Relaxed structures from a DFT study of F on O's site in a stack of amorphous HfO2 between Pt(111) electrodes

They can include metastable forms and reference structures, such as a clean host or a free molecule. Learned potentials proposed many of the starting structures, and made any amorphous part.

A periodic cell (FHf46O91Pt75), relaxed in r2SCAN:
213
Lattice="10.0476 0 0 0.3865 10.0402 0 -0.5314 -0.224 28.2501" pbc="T T T"
Pt 7.553 1.875 0.045
Pt 2.784 3.095 0.034
Pt 7.102 9.255 0.046
Pt 4.657 1.17 0.129
Pt 5.531 3.749 0.078
Pt 6.284 6.412 0.103
Pt 9.059 7.213 0.051
Pt 9.826 9.872 0.074
Pt 3.576 5.777 0.155
Pt 9.766 4.125 2.123
Pt 6.281 0.79 2.33
Pt 1.583 2.071 2.335
Pt 7.069 3.469 2.265
Pt 7.814 6.107 2.278
Pt 5.877 8.12 2.273
Pt 8.568 8.782 2.325
Pt 3.52 0.067 2.36
Pt 9.01 1.415 2.35
Pt 4.281 2.771 2.392
Pt 2.37 4.767 2.358
Pt 5.079 5.436 2.405
Pt 0.484 6.766 2.35
Pt 3.167 7.473 2.353
Pt 1.231 9.422 2.401
Pt 5.882 2.354 4.526
Pt 8.59 3.059 4.497
Pt 5.48 9.678 4.531
Pt 7.827 0.323 4.584
Pt 0.457 1.047 4.647
Pt 3.134 1.695 4.608
Pt 1.179 3.766 4.563
Pt 3.878 4.404 4.626
Pt 6.647 5.035 4.551
Pt 9.338 5.708 4.589
Pt 4.682 7.052 4.623
Pt 7.409 7.679 4.59
Pt 1.951 6.416 4.685
Pt 10.093 8.371 4.678
Pt 2.722 9.038 4.676
Pt 4.736 1.229 6.737
Pt 7.434 1.937 6.774
Pt 2.726 3.325 6.821
Pt 5.485 3.913 6.752
Pt 8.165 4.646 6.831
Pt 7.062 9.293 6.818
Pt 9.342 -0.032 6.938
Pt 1.98 0.628 6.881
Pt 0.03 2.677 6.866
Pt 3.513 5.995 6.919
Pt 6.225 6.606 6.851
Pt 8.94 7.331 6.915
Pt 4.321 8.638 6.862
Pt 0.787 5.325 6.998
Pt 1.55 7.999 7.074
Pt 4.32 2.783 8.984
Pt 3.58 0.23 9.107
Pt 6.245 0.83 9.094
Pt 1.622 2.283 9.124
Pt 7.026 3.458 9.101
Pt 5.174 5.454 9.085
Pt 8.904 1.547 9.231
Pt 2.349 4.944 9.164
Pt 7.776 6.279 9.166
Pt 3.157 7.657 9.213
Pt 5.885 8.242 9.166
Pt 9.646 4.223 9.27
Pt 1.214 9.727 9.316
Pt 0.363 6.982 9.364
Pt 8.523 8.943 9.393
O 5.247 4.771 11.133
O 2.734 5.008 11.167
O 9.247 4.309 11.307
O 3.207 7.818 11.294
O 0.908 0.141 11.377
O 9.992 6.835 11.489
Hf 3.825 3.168 11.55
Hf 4.882 6.783 11.61
Hf 8.978 0.862 11.859
Hf 7.158 4.143 11.851
O 3.697 1.059 11.995
Hf 7.905 8.043 12.146
Hf 1.361 8.219 12.054
O 5.831 8.466 12.12
O 7.145 0.071 12.234
Hf 0.936 4.964 12.197
O 7.004 6.166 12.313
O 7.983 2.452 12.565
O 2.169 3.192 12.717
O 5.439 2.933 12.759
O 9.62 9.018 12.972
Hf 5.267 0.308 13.147
O 0.11 1.686 13.314
O 1.796 6.541 13.316
Hf 2.078 1.207 13.415
O 4.637 6.482 13.58
O 2.182 9.117 13.694
O 0 4.507 13.944
O 7.194 4.278 14.043
O 7.716 7.789 14.174
O 3.96 1.633 14.435
Hf 8.787 2.822 14.448
O 4.635 9.195 14.526
Hf 6.488 6.161 14.633
Hf 3.247 7.598 14.604
O 6.398 0.997 14.776
Hf 5.54 2.939 14.905
Hf 9.322 8.889 15.16
O 8.897 0.973 15.407
O 1.826 1.23 15.427
O 0.195 7.172 15.463
O 5.048 4.683 15.642
Hf 0.796 5.378 15.641
O 2.689 5.895 15.772
O 5.374 7.108 16.11
Hf 3.689 0.303 16.207
O 7.338 2.984 16.196
O 9.866 3.416 16.153
O 7.655 6.027 16.348
O 3.098 8.412 16.481
O 7.947 8.949 16.596
O 4.897 1.991 16.764
O 0.51 9.377 16.777
Hf 6.979 0.909 16.868
Hf 0.411 1.418 16.911
Hf 4.136 5.771 17.195
Hf 8.397 4.473 17.389
O 5.701 9.575 17.443
O 0.268 5.297 17.65
Hf 6.734 7.67 17.636
O 2.136 0.522 17.791
O 8.695 1.255 17.95
O 3.311 4.112 18.033
Hf 1.744 8.474 18.031
F 5.954 4.443 18.128
O 0.906 2.73 18.578
O 2.523 6.507 18.588
Hf 4.655 2.721 18.693
O 5.069 6.885 18.717
O 6.471 1.612 18.88
O 7.773 6.129 18.919
O 8.208 3.659 19.149
Hf 1.524 4.659 19.309
O 4.034 1.026 19.437
O 0.342 7.935 19.527
O 7.405 8.559 19.455
Hf 2.025 1.363 19.723
O 2.784 8.898 19.731
O 0.22 0.405 19.857
Hf 8.668 1.8 19.935
Hf 5.823 0.07 20.124
Hf 6.759 4.703 20.231
Hf 3.749 7.152 20.319
O 2.668 3.162 20.422
O 5.139 3.573 20.447
Hf 8.77 7.241 20.417
O 0.028 5.295 20.614
O 2.61 5.557 21.074
O 7.519 0.716 21.155
O 0.078 2.552 21.241
O 5.091 8.598 21.193
Hf 1.253 9.02 21.225
O 5.153 5.904 21.311
O 7.559 3.235 21.439
O 7.726 5.808 21.617
O 2.243 0.618 21.662
O 5.154 1.077 21.784
Hf 3.824 4.001 22.031
O 0.1 7.592 22.091
Hf 9.213 4.254 22.223
O 2.71 7.848 22.166
O 7.821 8.297 22.177
Hf 6.213 7.192 22.452
O 0.012 0.061 22.74
Hf 3.855 -0.09 22.89
Hf 6.717 1.821 22.906
Hf 1.051 1.861 22.929
Hf 1.523 6.222 22.941
O 1.136 4.108 22.986
O 5.59 3.62 23.219
O 3.01 2.556 23.264
O 8.865 2.656 23.561
O 9.488 5.687 23.678
Hf 9.173 8.789 23.746
O 3.202 5.242 23.783
O 5.203 8.368 23.794
O 7.715 0.417 24.067
O 6.279 6.121 24.115
O 5.055 0.926 24.169
O 2.373 0.011 24.275
O 0.998 7.511 24.614
O 0.901 2.265 24.98
Hf 2.375 3.727 24.982
Hf 5.987 4.395 25.114
O 8.13 7.683 25.167
Hf 8.953 1.662 25.345
O 6.882 2.465 25.29
O -0.296 -0.183 25.435
Hf 9.363 6.077 25.617
Hf 5.86 7.683 25.568
O 4.27 3.266 25.724
Hf 1.969 8.968 25.671
O 7.899 4.741 25.938
O 1.047 4.971 25.941
Hf 5.341 1.388 26.018
O 3.853 8.227 26.167
O 6.366 9.504 26.311
O 5.343 5.903 26.388
Pt -0.406 2.199 28.033
Pt 7.849 4.307 28.05
Pt 0.478 4.883 28.093
Pt 1.498 0.248 28.207
Pt 1.102 7.619 28.214
Pt 3.774 8.262 28.24

A periodic cell (FHf46O91Pt75), relaxed in HSE06:
213
Lattice="10.0476 0 0 0.3865 10.0402 0 -0.5314 -0.224 28.2501" pbc="T T T"
Pt 2.083 0.366 0.033
Pt 7.622 1.803 0.024
Pt 1.663 7.75 0.012
Pt 4.325 8.377 0.003
Pt 7.116 9.184 0.04
Pt 2.823 2.966 0.087
Pt 5.618 3.659 0.083
Pt 6.316 6.313 0.107
Pt 9.095 7.111 0.087
Pt 9.868 9.773 0.135
Pt 4.714 1.092 0.17
Pt 3.612 5.646 0.189
Pt 9.758 4.102 2.029
Pt 6.365 0.753 2.332
Pt 7.086 3.399 2.257
Pt 2.348 4.73 2.327
Pt 7.79 6.006 2.276
Pt 5.906 8.053 2.278
Pt 8.568 8.671 2.323
Pt 3.576 0.037 2.426
Pt 9.031 1.337 2.36
Pt 1.553 1.992 2.367
Pt 4.265 2.708 2.409
Pt 5.06 5.353 2.417
Pt 0.505 6.732 2.397
Pt 3.224 7.456 2.387
Pt 1.254 9.345 2.474
Pt 5.843 2.318 4.524
Pt 8.575 3.045 4.457
Pt 1.147 3.812 4.492
Pt 6.608 4.993 4.526
Pt 5.505 9.647 4.539
Pt 7.853 0.309 4.593
Pt 3.82 4.421 4.622
Pt 9.315 5.688 4.577
Pt 4.705 7.053 4.63
Pt 7.439 7.639 4.59
Pt 0.478 1.066 4.677
Pt 3.118 1.692 4.651
Pt 1.937 6.45 4.713
Pt 10.079 8.365 4.732
Pt 2.705 9.035 4.751
Pt 5.443 3.954 6.726
Pt 4.726 1.241 6.753
Pt 7.409 1.984 6.764
Pt -0.004 2.772 6.807
Pt 2.687 3.42 6.792
Pt 8.127 4.722 6.799
Pt 6.202 6.643 6.845
Pt 7.07 9.327 6.798
Pt 9.357 0.051 6.947
Pt 1.981 0.675 6.935
Pt 3.482 6.064 6.936
Pt 8.947 7.398 6.928
Pt 4.299 8.664 6.89
Pt 0.756 5.388 7.027
Pt 1.526 8.038 7.158
Pt 4.287 2.862 8.946
Pt 7.023 3.557 9.033
Pt 3.591 0.328 9.143
Pt 6.232 0.938 9.106
Pt 1.599 2.403 9.062
Pt 5.18 5.531 9.074
Pt 5.883 8.369 9.141
Pt 8.895 1.662 9.203
Pt 2.29 5.061 9.201
Pt 7.769 6.42 9.157
Pt 9.614 4.363 9.283
Pt 3.14 7.756 9.278
Pt 1.208 9.857 9.343
Pt 0.367 7.123 9.431
Pt 8.512 9.065 9.369
O 5.251 4.811 11.058
O 2.744 5.059 11.173
O 9.226 4.358 11.294
O 3.222 7.886 11.318
O 0.884 0.197 11.36
Hf 3.816 3.212 11.518
O 9.941 6.891 11.481
Hf 4.872 6.801 11.614
Hf 8.951 0.897 11.837
Hf 7.142 4.178 11.836
O 3.704 1.107 11.993
Hf 1.338 8.263 12.021
Hf 7.903 8.061 12.138
O 5.833 8.478 12.111
O 7.134 0.085 12.237
Hf 0.931 4.989 12.182
O 6.975 6.187 12.311
O 7.955 2.48 12.55
O 2.147 3.217 12.672
O 5.404 3.045 12.76
O 9.612 9.056 12.956
Hf 5.248 0.308 13.142
O 0.089 1.716 13.296
O 1.775 6.592 13.262
Hf 2.068 1.248 13.401
O 4.622 6.503 13.583
O 2.159 9.159 13.667
O 0.014 4.531 13.945
O 7.204 4.301 14.039
O 7.736 7.79 14.163
O 3.96 1.644 14.424
Hf 8.783 2.845 14.433
O 4.601 9.197 14.505
Hf 6.492 6.173 14.639
Hf 3.194 7.615 14.56
O 6.374 1.015 14.765
Hf 5.526 2.962 14.901
Hf 9.326 8.91 15.148
O 8.887 0.99 15.397
O 1.822 1.266 15.409
O 0.225 7.205 15.468
O 5.058 4.709 15.663
Hf 0.758 5.392 15.666
O 2.66 5.878 15.725
O 5.413 7.124 16.112
Hf 3.7 0.296 16.198
O 7.321 2.987 16.18
O 9.837 3.433 16.153
O 7.687 6.02 16.353
O 3.095 8.365 16.471
O 7.962 8.966 16.592
O 4.884 2.007 16.759
O 0.508 9.402 16.77
Hf 6.981 0.925 16.85
Hf 0.422 1.426 16.895
Hf 4.104 5.847 17.155
Hf 8.382 4.451 17.415
O 5.709 9.591 17.382
Hf 6.751 7.678 17.631
O 0.268 5.277 17.681
O 2.153 0.495 17.758
O 8.699 1.323 17.931
Hf 1.726 8.474 18.025
O 3.365 4.18 18.079
F 6.052 4.388 18.157
O 0.992 2.713 18.541
O 2.51 6.525 18.587
Hf 4.675 2.731 18.691
O 5.067 6.908 18.681
O 6.488 1.614 18.889
O 7.776 6.148 18.941
O 8.32 3.711 19.233
Hf 1.578 4.622 19.311
O 4.063 1.017 19.413
O 0.323 7.94 19.537
O 7.388 8.581 19.456
Hf 2.052 1.31 19.699
O 2.775 8.907 19.712
O 0.218 0.405 19.832
Hf 8.655 1.789 19.931
Hf 5.819 0.084 20.164
Hf 6.764 4.711 20.246
Hf 3.761 7.15 20.302
O 2.681 3.097 20.419
O 5.143 3.581 20.444
Hf 8.738 7.277 20.44
O 0.199 5.347 20.802
O 2.718 5.469 21.022
O 7.515 0.713 21.171
O 0.056 2.539 21.231
O 5.067 8.618 21.222
Hf 1.238 9.013 21.216
O 5.217 5.944 21.255
O 7.526 3.22 21.457
O 7.763 5.798 21.617
O 2.235 0.579 21.658
O 5.151 1.11 21.801
Hf 3.841 3.921 22.043
O 0.051 7.623 22.107
O 2.64 7.748 22.07
Hf 9.19 4.195 22.226
O 7.785 8.299 22.179
Hf 6.197 7.191 22.479
O -0.005 0.05 22.731
Hf 1.453 6.125 22.751
Hf 3.865 -0.056 22.926
Hf 1.037 1.826 22.916
Hf 6.729 1.814 22.944
O 1.125 4.009 23.005
O 5.586 3.607 23.236
O 3.013 2.471 23.261
O 8.845 2.619 23.568
O 3.15 5.181 23.716
O 9.504 5.618 23.666
O 5.173 8.36 23.808
Hf 9.177 8.767 23.759
O 7.725 0.396 24.1
O 6.221 6.104 24.133
O 5.082 0.907 24.197
O 2.365 -0.076 24.279
O 0.958 7.455 24.598
Hf 2.358 3.699 24.944
O 0.895 2.22 24.971
Hf 5.976 4.372 25.141
O 8.127 7.635 25.142
O 6.88 2.448 25.288
Hf 8.954 1.616 25.357
O 0.102 9.812 25.44
Hf 9.381 6.063 25.589
Hf 5.813 7.657 25.591
O 4.245 3.229 25.719
Hf 1.946 8.881 25.664
O 7.898 4.729 25.914
O 1.045 4.911 25.996
Hf 5.357 1.371 26.057
O 3.829 8.168 26.208
O 6.347 9.462 26.343
O 5.339 5.868 26.419
Pt 7.965 4.248 27.958
Pt 0.553 4.767 28.036
Pt -0.355 2.075 28.053
